Relaxed structures: amorphous Ge22Sb21As18Te39

A learned potential made each cell by melting and quenching, and DFT then relaxed it at 0 K.

A cell of the glass, with its volume free (As18Ge22Sb20Te38), relaxed in r2SCAN+rVV10:
98
Lattice="14.5295 0 0 0 14.5295 0 0 0 14.5295" pbc="T T T"
Te 4.037 6.391 0.122
Ge 6.261 12.851 0.308
Sb 13.374 5.154 0.384
Te 0.333 7.565 0.539
Te 10.748 1.923 0.651
Sb 10.477 11.303 0.673
Ge 2.938 1.861 0.827
Ge 5.458 1.997 1.034
As 5.42 10.555 0.986
Te 2.229 13.824 1.066
As 13.287 1.914 1.32
Sb 13.555 13.712 1.846
Te 11.543 8.922 2.041
Te 6.704 0.002 2.283
Te 1.793 3.61 2.401
Te 6.285 3.893 2.592
Te 10.822 13.188 2.744
Te 0.189 10.803 2.795
Te 9.549 5.374 2.871
Sb 8.746 8.8 2.935
Sb 12.367 5.494 3.138
Ge 4.1 5.742 3.282
Ge 5.045 11.005 3.433
Te 2.475 8.173 3.542
Ge 12.805 2.896 3.609
As 6.066 7.481 3.705
Sb 7.666 11.526 3.657
Sb 3.59 13.388 3.654
As 0.018 0.002 4.225
Ge 12.427 10.352 4.156
Ge 5.249 2.381 4.604
Ge 2.075 2.264 4.838
Te 10.869 1.642 4.868
As 4.537 9.013 4.886
Sb 0.631 6.225 4.951
Sb 1.227 12.254 4.98
Ge 8.814 5.027 5.392
Sb 12.398 13.875 5.648
Te 3.76 4.371 5.735
Ge 7.378 6.986 5.719
Te 13.098 8.058 5.723
Ge 8.928 8.889 5.727
Te 14.288 3.319 5.826
Te 7.514 2.781 6.037
As 7.555 10.899 6.226
Te 5.201 13.808 6.38
As 9.275 12.665 6.607
As 10.817 4.98 6.8
Ge 0.744 9.45 6.856
Te 1.92 7.018 7.452
Te 1.635 0.211 7.612
As 10.61 8.689 7.572
Te 6.285 6.942 8.019
Sb 7.61 14.195 8.02
Sb 13.451 0.596 8.184
Sb 10.264 2.717 8.206
Te 3.566 10.213 8.228
Sb 6.048 4.088 8.413
As 9.944 6.499 8.55
Ge 4.021 12.861 8.662
Sb 10.781 11.942 8.758
Te 1.925 3.791 9.01
Ge 12.86 3.303 9.132
Te 13.941 9.891 9.134
As 9.129 9.853 9.288
Te 12.432 6.225 9.586
Te 6.534 12.182 9.731
Ge 0.828 6.078 9.81
Te 4.52 1.337 9.921
Te 8.346 3.645 10.105
Ge 1.781 10.282 10.11
Ge 1.764 1.29 10.21
Te 9.928 14.17 10.324
Te 13.511 13.293 10.351
Te 4.701 5.447 10.835
As 1.95 8.148 11.394
Te 1.776 12.524 11.524
Sb 6.783 14.378 11.594
As 6.942 6.607 11.722
Te 9.989 9.026 11.695
Te 13.127 2.779 11.83
As 5.945 8.898 11.833
Ge 4.571 3.035 11.923
Ge 12.074 7.367 11.958
As 4.175 11.7 12.341
Ge 11.941 14.401 12.262
Sb 14.224 8.963 12.72
Sb 10.624 3.582 12.858
Te 2.215 2.918 13.035
Ge 3.812 8.476 13.058
As 4.684 13.894 13.274
Te 6.745 2.67 13.358
Te 8.388 12.726 13.355
Te 12.624 11.878 13.536
As 11.098 6.064 13.868
Sb 7.406 9.152 14.095
As 3.279 10.534 14.348
Sb 6.843 6.284 14.424

A cell of the glass, with its volume free (As18Ge22Sb22Te40), relaxed in r2SCAN+rVV10:
102
Lattice="14.8701 0 0 0 14.8701 0 0 0 14.8701" pbc="T T T"
Te 3.746 7.055 0.116
Ge 7.165 1.759 0.19
As 14.592 2.878 0.216
Te 10.481 3.291 0.416
Ge 11.724 11.902 0.519
Te 7.095 4.409 0.669
Sb 10.927 7.779 0.747
As 1.416 6.046 0.989
As 13.835 13.032 1.034
Te 1.475 10.471 1.145
Ge 8.771 10.25 1.211
Ge 0.216 8.192 1.264
Te 1.901 14.602 1.513
As 12.572 0.136 1.87
Te 7.531 7.901 1.898
Sb 4.445 11.357 2.014
Te 7.909 0.255 2.143
Ge 14.757 1.305 2.126
Ge 4.288 3.565 2.088
As 4.007 1.061 2.377
Te 13.401 5.269 2.378
Ge 12.943 7.925 2.488
Ge 4.732 6.656 2.649
Te 10.936 10.895 2.793
Sb 9.637 6.275 2.887
Te 7.184 11.61 3.116
Te 2.491 5.194 3.443
Te 3.919 9.144 3.746
Te 7.563 2.488 4.115
Te 0.574 2.216 4.505
Te 11.643 2.208 4.741
Sb 6.617 9.325 4.737
Ge 12.761 8.925 4.779
Sb 3.123 13.302 4.848
Sb 3.242 1.291 4.9
Te 10.263 7.918 5.141
Te 14.254 13.142 5.247
Te 7.539 5.234 5.367
Te 14.421 6.923 5.721
Sb 5.87 13.323 5.674
Ge 9.329 1.822 5.97
Sb 13.389 0.73 6.523
Sb 5.088 4.458 6.546
Sb 11.703 4.88 6.536
As 9.134 14.352 6.746
As 5.639 10.889 6.779
As 13.735 11.05 6.886
Ge 1.678 12.92 7.14
Te 5.204 7.169 7.313
Te 8.163 11.006 7.513
As 9.638 3.544 7.758
Te 1.853 4.609 7.816
Ge 11.408 14.111 7.79
Te 5.483 0.136 7.922
As 1.962 9.042 7.871
Te 1.524 0.611 8.046
Sb 14.298 8.313 8.181
As 13.389 3.591 8.289
Ge 7.951 5.406 8.307
As 11.779 11.726 8.362
Ge 2.922 6.914 8.555
As 7.959 0.103 8.832
Te 11.342 6.951 8.818
Te 6.072 3.677 9.117
Ge 14.109 12.136 9.148
As 3.502 12.193 9.312
Ge 11.339 2.744 9.425
Ge 7.788 12.612 9.601
Sb 13.791 5.828 9.844
Sb 8.606 9.208 9.888
Te 11.239 0.276 10.227
Sb 14.766 14.576 10.246
Sb 2.838 3.678 10.361
Ge 9.636 5.626 10.434
Sb 2.404 9.94 10.365
Ge 5.636 11.857 10.597
Te 5.893 9.26 10.683
As 9.633 11.53 10.755
Sb 2.737 14.21 10.878
Te 3.051 6.432 11.121
Te 14.584 10.379 11.077
Te 0.268 2.977 11.436
As 11.266 4.051 11.475
Te 5.929 1.161 11.829
Te 9.307 7.28 12.541
Sb 7.358 5.142 12.803
Ge 9.372 3.321 12.862
As 8.352 1.065 12.969
Sb 5.722 12.7 13.171
Ge 9.123 11.154 13.255
Te 2.881 12.677 13.288
Te 11.729 10.217 13.386
Te 14.356 13.681 13.403
Sb 1.366 1.322 13.699
Te 14.813 7.368 13.652
Ge 2.785 9.495 13.815
As 4.9 1.071 14.28
Sb 12.484 1.351 14.318
Te 3.611 3.386 14.272
Te 9.972 13.522 14.338
Te 5.483 10.095 14.472
Sb 12.519 5.547 14.568

A cell of the glass, with its volume free (As18Ge22Sb20Te38), relaxed in r2SCAN+rVV10:
98
Lattice="14.5159 0 0 0 14.5159 0 0 0 14.5159" pbc="T T T"
Te 4.803 1.828 0.147
Te 0.309 12.078 0.091
Sb 1.001 1.947 0.306
Ge 9.96 6.492 0.472
Te 10.98 8.891 0.572
Ge 7.613 12.996 0.717
As 8.884 0.554 0.865
Ge 7.15 3.024 0.94
Sb 11.928 4.818 1.103
Te 5.986 5.593 1.336
As 14.405 5.785 1.405
Sb 0.118 8.44 1.509
Te 2.928 8.573 1.543
Ge 8.622 9.494 1.515
Sb 5.093 13.304 1.495
Te 12.919 1.459 1.571
Ge 8.334 6.062 2.358
Sb 14.097 13.502 2.468
Ge 4.15 2.432 2.624
Ge 10.605 0.243 2.685
Sb 2.747 4.751 2.666
As 8.273 11.62 2.658
Te 11.55 12.233 2.668
Te 5.757 10.904 3.074
As 6.429 2.658 3.505
As 8.123 8.169 3.585
Te 2.945 0.344 3.654
Sb 11.67 5.481 3.944
Te 6.628 0.085 4.047
Te 9.194 4.221 4.02
Te 0.537 3.892 4.279
Ge 2.986 8.672 4.262
As 13.756 10.144 4.34
Te 10.614 8.123 4.382
Te 1.543 11.47 4.377
Te 0.341 7.731 4.545
Te 4.32 6.033 4.635
Te 9.233 0.358 5.015
Ge 1.602 1.81 5.355
Te 14.123 0.159 5.865
Sb 12.212 2.233 6.107
Ge 5.482 2.521 6.152
Sb 11.35 12.415 6.397
As 13.168 10.402 6.756
Te 4.856 12.17 6.778
As 6.673 4.555 6.991
Sb 2.603 5.656 6.976
Te 6.058 8.29 6.959
Sb 8.861 10.94 7.026
Sb 0.985 11.679 7.24
Te 3.057 2.818 7.417
As 6.944 0.909 7.628
Te 12.522 5.944 7.694
Sb 10.588 8.68 7.778
Te 2.014 9.066 7.93
Ge 5.094 6.075 8.076
Ge 4.462 9.973 8.063
Sb 13.873 3.385 8.267
Sb 10.621 1.283 8.357
As 3.446 13.768 8.43
As 10.067 5.075 8.472
As 11.884 13.466 8.794
Sb 7.47 3.131 9.09
As 8.903 7.108 9.234
Ge 5.507 0.211 9.479
Te 1.134 1.107 9.712
As 8.474 11.026 9.655
Te 1.571 5.254 9.999
Te 11.918 9.818 10.04
As 12.26 2.394 10.19
Sb 13.571 7.44 10.164
Ge 10.087 12.719 10.328
Te 0.514 11.548 10.512
Ge 2.975 12.484 10.509
Te 5.611 6.191 10.607
Ge 10.902 4.341 10.668
Te 4.776 10.491 10.671
Ge 6.756 12.566 10.68
Te 5.258 2.505 10.808
Te 8.787 0.382 11.155
Sb 13.947 14.073 11.341
Ge 3.113 7.094 11.424
As 9.906 7.686 11.455
Ge 2.229 3.084 11.563
As 11.847 6.244 11.861
As 3.53 13.884 12.469
Te 9.242 3.564 12.558
Te 14.202 3.454 12.765
Te 0.373 8.314 12.899
Te 10.523 11.911 12.902
Sb 8.223 6.206 12.962
Ge 7.646 11.713 13.069
Ge 1.188 14.197 13.335
Sb 10.631 0.284 13.394
Te 3.273 5.315 13.459
Ge 0.732 5.807 13.66
Te 4.101 11.732 13.839
Te 7.001 9.26 13.968

A cell of the glass, with its volume free (As18Ge22Sb22Te40), relaxed in r2SCAN+rVV10:
102
Lattice="14.7551 0 0 0 14.7551 0 0 0 14.7551" pbc="T T T"
As 10.856 11.737 0.192
As 0.28 3.017 0.319
Sb 13.767 6.623 0.277
As 8.075 2.254 0.861
Te 11.225 14.275 1.028
Te 3.512 12.659 1.153
Sb 4 3.003 1.383
As 6.345 0.533 1.493
Te 9.129 6.208 1.501
Sb 5.182 7.557 1.602
As 0.165 0.945 1.754
Te 12.028 3.523 1.769
As 1.211 6.701 1.869
Te 7.919 13.164 1.854
Ge 1.65 4.238 1.958
Sb 0.133 11.001 1.956
Ge 12.207 11.047 2.156
Sb 5.8 11.33 2.382
Te 12.122 8.407 2.719
Ge 10.106 4.569 3.303
As 0.225 13.148 3.444
Sb 13.34 1.923 3.675
Te 8.217 9.333 3.72
Te 4.048 8.886 3.833
As 11.093 12.241 4.007
Te 3.395 0.767 4.08
Te 5.285 4.975 4.126
Sb 14.639 8.915 4.052
As 7.47 3.458 4.229
As 0.676 3.682 4.226
Sb 2.624 12.843 4.633
Te 9.646 0.678 4.703
Sb 6.722 0.847 4.653
Ge 10.656 9.833 5.037
Sb 12.188 5.693 5.065
Ge 13.263 12.547 5.069
Ge 6.259 9.533 5.536
Te 6.136 12.252 5.529
Sb 0.352 5.919 5.818
Sb 2.011 2.318 6.18
Ge 4.061 4.171 6.314
Ge 8.301 6.737 6.314
Te 13.757 10.29 6.386
As 8.142 4.138 6.5
Ge 9.923 2.384 6.624
Te 12.29 3.402 6.712
Te 13.857 14.592 6.661
Te 10.881 7.266 7
Te 3.691 6.596 7.208
Sb 1.284 12.597 7.273
Te 6.41 0.791 7.453
As 9.536 10.282 7.46
Ge 6.045 3.308 7.554
Te 3.279 10.277 7.812
Te 9.409 12.912 7.776
Te 0.468 4.341 8.11
Sb 5.064 12.352 8.255
Sb 7.052 9.667 8.418
As 7.158 7.018 8.595
Te 2.992 14.487 8.587
Te 10.425 1.1 8.902
As 11.251 10.047 9.316
Ge 12.902 14.003 9.349
Te 0.666 8.097 9.384
Te 10.717 5.091 9.626
Sb 2.679 6.115 9.836
Te 5.881 4.081 10
Te 14.742 11.894 10.138
Ge 9.969 11.992 10.135
Ge 8.803 6.692 10.403
Te 14.315 1.253 10.462
Ge 2.743 9.922 10.6
Ge 9.779 2.922 10.734
Te 7.366 14.608 10.771
Ge 9.881 8.804 11.028
Te 4.559 7.936 11.14
Te 7.917 10.588 11.211
Sb 1.498 14.038 11.192
Ge 7.447 2.423 11.307
Sb 13.572 7.737 11.539
Te 4.275 12.116 11.779
Te 11.081 13.68 11.759
Te 3.06 2.804 11.972
Te 14.709 5.377 12.586
Te 7.899 5.96 12.727
Sb 12.625 11.45 12.902
Te 11.033 2.454 12.966
As 7.78 13.807 13.234
As 1.97 9.095 13.289
Te 10.706 8.618 13.506
Ge 6.579 2.424 13.624
Sb 4.749 4.353 13.615
Ge 10.38 5.814 13.847
As 5.67 0.137 13.878
As 14.277 9.055 13.869
Ge 3.613 10.908 13.971
Te 0.002 12.943 13.982
Ge 9.402 0.764 14.19
Sb 2.299 1.421 14.324
Ge 13.443 0.509 14.449
Sb 2.893 6.95 14.579
Te 5.943 9.704 14.634

A cell of the glass, with its volume free (As18Ge22Sb20Te38), relaxed in r2SCAN+rVV10:
98
Lattice="14.4087 0 0 0 14.4087 0 0 0 14.4087" pbc="T T T"
Ge 9.378 6.074 0.182
As 5.832 5.483 0.4
Te 11.875 7.295 0.477
Te 4.016 13.291 0.771
Sb 10.18 13.635 0.784
Ge 3.367 5.254 0.963
Te 7.382 13.383 1.11
Te 3.211 2.673 1.479
Te 10.82 10.889 1.641
Te 0.333 11.756 1.705
As 12.021 2.835 1.798
Ge 8.096 10.043 2.235
As 13.782 4.488 2.38
Sb 0.155 9.055 2.648
Te 4.945 10.406 2.775
As 2.68 6.311 3.11
Ge 11.141 7.409 3.063
Sb 7.517 1.147 3.154
Te 8.585 7.569 3.295
Sb 2.568 12.208 3.382
Te 10.156 3.442 3.614
As 4.982 7.06 3.645
Te 12.845 0.107 3.914
As 0.965 0.789 4.118
As 5.314 0.109 4.244
Ge 0.549 3.298 4.216
Ge 12.216 5.405 4.166
As 12.41 9.213 4.204
Te 9.576 13.97 4.234
Ge 5.864 12.166 4.476
As 2.806 4.316 4.569
Te 6.072 5.092 4.983
Te 1.525 9.938 4.963
Sb 8.348 11.452 5.17
Ge 4.317 8.923 5.268
Ge 11.262 1.728 5.451
Te 13.736 7.298 5.596
Te 7.71 2.503 6.231
Sb 13.656 12.398 6.224
Te 13.28 3.511 6.351
As 1.312 14.231 6.41
Te 9.698 5.92 6.535
Te 6.88 9.146 6.496
Te 4.207 11.932 6.486
Sb 5.919 0.271 6.845
Sb 1.828 5.397 6.869
Te 10.65 10.03 7.29
Ge 9.729 1.188 7.53
Ge 6.206 6 7.479
As 7.795 12.704 7.468
Ge 0.354 1.699 7.659
Te 3.83 7.266 7.722
Te 2.774 2.815 7.796
Te 12.084 13.807 8.095
Ge 8.272 7.407 8.19
Sb 12.018 6.298 8.389
Ge 6.141 10.952 8.45
Te 0.332 10.488 8.462
As 12.327 8.976 8.951
Ge 9.825 11.998 9.017
Te 5.89 3.884 9.059
Ge 2.691 12.621 9.239
Te 10.491 3.23 9.25
Sb 4.23 0.514 9.842
Te 0.35 6.09 9.862
Ge 14.241 1.46 10.049
Te 8.148 10.08 10.325
Sb 13.091 11.788 10.393
As 0.69 13.606 10.516
Te 6.864 14.405 10.702
As 11.066 7.416 10.768
Sb 4.21 5.259 10.973
Sb 1.551 3.247 11.151
As 5.373 7.678 11.175
Sb 11.847 1.572 11.251
Sb 8.058 3.378 11.443
Te 3.857 11.375 11.381
Sb 2.87 8.654 11.608
Te 8.89 6.154 11.825
Ge 13.124 6.379 11.928
As 2.967 1.141 12.136
Sb 7.202 11.895 12.321
As 12.453 3.95 12.482
Te 10.018 12.699 12.497
As 5.684 4.048 12.843
Te 13.846 10.173 12.764
Ge 1.288 13.836 12.854
Sb 11.086 9.791 13.365
Ge 5.663 7.669 13.639
Te 1.434 6.048 13.714
Sb 0.327 3.318 13.773
Ge 2.278 11.75 13.788
Te 13.541 0.347 13.907
Sb 4.88 1.485 13.945
Te 8.991 2.162 13.914
Te 7.782 9.202 14.075
Ge 10.821 4.001 14.369
Te 3.49 8.934 14.404

A cell of the glass, with its volume free (As18Ge22Sb22Te40), relaxed in r2SCAN+rVV10:
102
Lattice="14.7272 0 0 0 14.7272 0 0 0 14.7272" pbc="T T T"
As 4.461 2.783 0.15
Te 6.722 4.135 0.4
Ge 12.164 10.812 0.387
Te 0.965 3.419 0.46
Te 3.726 7.969 0.921
As 9.341 1.111 1.242
Ge 3.638 10.589 1.193
Te 13.378 0.722 1.361
Sb 0.261 7.797 1.351
Sb 7.289 7.771 1.426
As 3.159 4.454 1.455
Te 8.984 10.041 1.609
As 6.165 13.324 1.574
As 8.675 13.435 1.643
Te 2.774 14.423 2.031
Te 12.288 8.007 2.256
Sb 4.995 1.414 2.442
Sb 14.704 12.9 2.429
Te 9.25 5.95 2.459
As 5.597 11.279 2.914
Te 1.689 10.313 3.106
Sb 7.483 3.856 3.349
Te 12.915 4.729 3.375
As 3.471 3.302 3.637
Sb 0.679 6.029 3.631
Te 12.358 11.846 3.609
As 5.15 5.134 3.875
Te 8.901 13.654 4.234
Sb 8.025 10.682 4.263
Sb 3.512 12.175 4.381
Sb 14.146 2.463 4.525
As 11.744 1.296 4.78
Te 6.63 8.128 4.874
Ge 7.271 1.165 5.27
Te 14.474 8.056 5.394
Ge 12.754 13.814 5.352
Te 4.867 14.636 5.554
Te 9.236 4.925 5.834
Te 0.578 13.993 5.995
Te 10.666 8.885 6.23
Ge 5.192 5.534 6.376
Ge 0.497 11.23 6.37
Sb 12.415 6.449 6.518
Sb 4.4 10.152 6.512
Ge 8.553 7.439 6.556
Sb 3.136 7.222 6.678
Sb 6.352 12.458 6.8
Ge 11.578 2.277 7.145
Te 13.972 3.568 7.181
As 11.517 12.837 7.238
As 5.918 2.581 7.262
Te 3.495 3.556 7.265
Te 8.601 0.506 7.607
Te 13.157 11.025 8.137
Ge 9.615 3.686 8.247
Ge 7.103 4.633 8.167
Te 2.429 11.081 8.396
Ge 5.709 8.872 8.741
Sb 12.155 0.182 8.758
Te 8.846 11.466 8.805
Ge 6.291 0.828 8.908
As 5.106 13.393 8.927
As 7.776 7.464 8.955
As 3.771 7.338 9.202
Sb 13.032 7.177 9.291
Ge 1.528 8.556 9.345
Sb 0.184 0.729 9.512
As 9.541 9.089 9.714
Te 10.836 5.491 9.903
Te 0.481 5.39 9.956
Ge 3.623 4.771 10.073
Ge 6.85 12.369 10.324
As 10.367 14.512 10.707
Te 0.724 13.051 10.81
Te 6.31 4.463 10.869
Te 3.091 1.922 11.077
Ge 5.717 1.9 11.087
Te 5.785 10.124 11.126
Te 13.643 2.376 11.589
Te 11.642 12.407 11.669
Te 1.479 9.036 12.12
Sb 8.832 9.698 12.244
Te 9.544 3.239 12.315
Ge 1.021 6.423 12.329
Ge 11.353 1.314 12.376
Te 3.641 12.679 12.612
Sb 7.833 13.459 12.568
Te 3.453 5.557 12.76
Te 11.843 9.148 12.871
Ge 4.116 8.197 12.978
As 6.157 0.731 13.204
Te 7.668 7.305 13.273
Sb 14.576 14.304 13.274
Sb 2.658 0.343 13.817
Te 12.274 4.822 13.908
Ge 8.046 2.038 14.08
Sb 5.921 11.782 14.105
As 10.61 12.583 14.081
Ge 14.634 5.695 14.432
Te 0.037 11.669 14.559
Ge 11.244 0.191 14.652
Sb 10.871 7.117 14.715
